Relaxed crystal structures

Zr8Sn (Cmcm), relaxed in r2SCAN:
{"group": "Cmcm", "cell": {"a": 9.808, "b": 16.388, "c": 5.16}, "sites": [["Sn", "4c", 0, 0.1056, 0.25], ["Zr", "4c", 0, 0.4404, 0.25], ["Zr", "4c", 0, 0.7785, 0.25], ["Zr", "8g", 0.3321, 0.1109, 0.25], ["Zr", "8g", 0.3353, 0.4383, 0.25], ["Zr", "8g", 0.3361, 0.7699, 0.25]]}
